Relaxed crystal structures

RbGa7 (R-3m), relaxed in r2SCAN+rVV10:
{"group": "R-3m", "cell": {"a": 6.592, "c": 28.189}, "sites": [["Rb", "6c", 0, 0, 0.1951], ["Ga", "6c", 0, 0, 0.4555], ["Ga", "18h", 0.1329, 0.8671, 0.6852], ["Ga", "18h", 0.1393, 0.8607, 0.077]]}

CsGa7 (R-3m), relaxed in r2SCAN+rVV10:
{"group": "R-3m", "cell": {"a": 6.604, "c": 28.698}, "sites": [["Cs", "6c", 0, 0, 0.1935], ["Ga", "6c", 0, 0, 0.4551], ["Ga", "18h", 0.1328, 0.8672, 0.685], ["Ga", "18h", 0.1398, 0.8602, 0.0755]]}

HgGa3 (R-3m), relaxed in r2SCAN+rVV10:
{"group": "R-3m", "cell": {"a": 3.039, "c": 57.99}, "sites": [["Ga", "6c", 0, 0, 0.0571], ["Hg", "6c", 0, 0, 0.1915], ["Ga", "6c", 0, 0, 0.3145], ["Ga", "6c", 0, 0, 0.4293]]}

HgGa3 (R-3m), relaxed in PBEsol:
{"group": "R-3m", "cell": {"a": 3.033, "c": 57.813}, "sites": [["Ga", "6c", 0, 0, 0.0583], ["Hg", "6c", 0, 0, 0.191], ["Ga", "6c", 0, 0, 0.3141], ["Ga", "6c", 0, 0, 0.431]]}

CaGa3 (Cmcm), relaxed in r2SCAN+rVV10:
{"group": "Cmcm", "cell": {"a": 4.258, "b": 18.036, "c": 4.265}, "sites": [["Ca", "4c", 0, 0.1037, 0.25], ["Ga", "4c", 0, 0.3326, 0.25], ["Ga", "4c", 0, 0.4684, 0.25], ["Ga", "4c", 0, 0.7494, 0.25]]}

Au2Ga5Sb (P-3m1), relaxed in r2SCAN+rVV10:
{"group": "P-3m1", "cell": {"a": 4.342, "c": 21.141}, "sites": [["Ga", "2d", "2/3", "1/3", 0.0405], ["Au", "2d", "1/3", "2/3", 0.0842], ["Ga", "2c", 0, 0, 0.1152], ["Ga", "2d", "1/3", "2/3", 0.2102], ["Au", "2c", 0, 0, 0.2397], ["Ga", "2d", "2/3", "1/3", 0.2749], ["Sb", "2d", "2/3", "1/3", 0.3993], ["Ga", "2c", 0, 0, 0.4418]]}

CaGa3 (I41/amd), relaxed in r2SCAN+rVV10:
{"group": "I4_1/amd", "origin": 1, "cell": {"a": 4.268, "c": 35.993}, "sites": [["Ca", "8e", 0, 0, 0.3231], ["Ga", "8e", 0, 0, 0.2088], ["Ga", "8e", 0, 0, 0.1408], ["Ga", "4a", 0, 0, 0], ["Ga", "4b", 0, 0, 0.5]]}

SrGa3 (I41/amd), relaxed in r2SCAN+rVV10:
{"group": "I4_1/amd", "origin": 1, "cell": {"a": 4.409, "c": 36.342}, "sites": [["Sr", "8e", 0, 0, 0.3215], ["Ga", "8e", 0, 0, 0.2101], ["Ga", "8e", 0, 0, 0.1407], ["Ga", "4a", 0, 0, 0], ["Ga", "4b", 0, 0, 0.5]]}

CaGa2Al (I41/amd), relaxed in r2SCAN+rVV10:
{"group": "I4_1/amd", "origin": 1, "cell": {"a": 4.221, "c": 36.705}, "sites": [["Ca", "8e", 0, 0, 0.3251], ["Ga", "8e", 0, 0, 0.2079], ["Ga", "8e", 0, 0, 0.141], ["Al", "4a", 0, 0, 0], ["Al", "4b", 0, 0, 0.5]]}

SrCaGa6 (I-4m2), relaxed in r2SCAN+rVV10:
{"group": "I-4m2", "cell": {"a": 4.341, "c": 36.166}, "sites": [["Ca", "4e", 0, 0, 0.3216], ["Sr", "4f", 0, 0.5, 0.5727], ["Ga", "4e", 0, 0, 0.2096], ["Ga", "4e", 0, 0, 0.142], ["Ga", "4f", 0, 0.5, 0.0407], ["Ga", "4f", 0, 0.5, 0.1107], ["Ga", "2a", 0, 0, 0], ["Ga", "2b", 0, 0, 0.5], ["Ga", "2c", 0, 0.5, 0.25], ["Ga", "2d", 0, 0.5, 0.75]]}

SrCaGa6 (Pmm2), relaxed in r2SCAN+rVV10:
{"group": "Pmm2", "cell": {"a": 4.397, "b": 4.299, "c": 18.078}, "sites": [["Sr", "1d", 0.5, 0.5, 0], ["Sr", "1a", 0, 0, 0.2956], ["Ca", "1b", 0, 0.5, 0.5037], ["Ca", "1a", 0, 0, 0.7066], ["Ga", "1a", 0, 0, 0.0699], ["Ga", "1b", 0, 0.5, 0.1499], ["Ga", "1c", 0.5, 0, 0.1484], ["Ga", "1d", 0.5, 0.5, 0.2308], ["Ga", "1d", 0.5, 0.5, 0.3703], ["Ga", "1c", 0.5, 0, 0.4359], ["Ga", "1c", 0.5, 0, 0.5708], ["Ga", "1d", 0.5, 0.5, 0.6354], ["Ga", "1d", 0.5, 0.5, 0.7708], ["Ga", "1b", 0, 0.5, 0.8504], ["Ga", "1c", 0.5, 0, 0.8522], ["Ga", "1a", 0, 0, 0.931]]}

SrCaGa6 (Imm2), relaxed in r2SCAN+rVV10:
{"group": "Imm2", "cell": {"a": 4.344, "b": 4.33, "c": 36.226}, "sites": [["Sr", "2a", 0, 0, 0.5], ["Sr", "2a", 0, 0, 0.1474], ["Ca", "2b", 0, 0.5, 0.252], ["Ca", "2a", 0, 0, 0.8539], ["Ga", "2a", 0, 0, 0.0348], ["Ga", "2b", 0, 0.5, 0.0744], ["Ga", "2b", 0, 0.5, 0.5743], ["Ga", "2a", 0, 0, 0.6152], ["Ga", "2a", 0, 0, 0.6852], ["Ga", "2b", 0, 0.5, 0.7178], ["Ga", "2b", 0, 0.5, 0.786], ["Ga", "2a", 0, 0, 0.318], ["Ga", "2a", 0, 0, 0.3857], ["Ga", "2b", 0, 0.5, 0.426], ["Ga", "2b", 0, 0.5, 0.9258], ["Ga", "2a", 0, 0, 0.9657]]}

SrCaGa6 (Imma), relaxed in r2SCAN+rVV10:
{"group": "Imma", "cell": {"a": 4.374, "b": 4.31, "c": 36.161}, "sites": [["Sr", "4e", 0, 0.25, 0.554], ["Ca", "4e", 0, 0.25, 0.1983], ["Ga", "4e", 0, 0.25, 0.0161], ["Ga", "4e", 0, 0.25, 0.0858], ["Ga", "4e", 0, 0.25, 0.8728], ["Ga", "4e", 0, 0.25, 0.3737], ["Ga", "4e", 0, 0.25, 0.6668], ["Ga", "4e", 0, 0.25, 0.7347]]}
